Relaxed surfaces of Bi4Te3As2 (P-3m1)

Miller indices refer to the conventional cell with roughly a = 4.3 Å, c = 17.9 Å. A slab's termination, or an adsorbate's site, needn't be the most stable one. Unless it was free, the lattice is the bulk crystal's, which may come from another functional.

A (0001) slab (2 As, 4 Bi and 3 Te atoms), relaxed in r2SCAN+D4 with the first 3 atoms held:
9
Lattice="4.2853 0 0 -2.1427 3.7112 0 0 0 29.7102" pbc="T T F"
Bi 0 0 12.013
Te 0 2.474 14.747
Bi 2.143 1.237 16.525
Bi 0 0 7.194
As 0 2.474 8.599
As 2.143 1.237 10.629
Te 0 0 18.61
Bi 0 2.474 20.713
Te 2.143 1.237 22.468
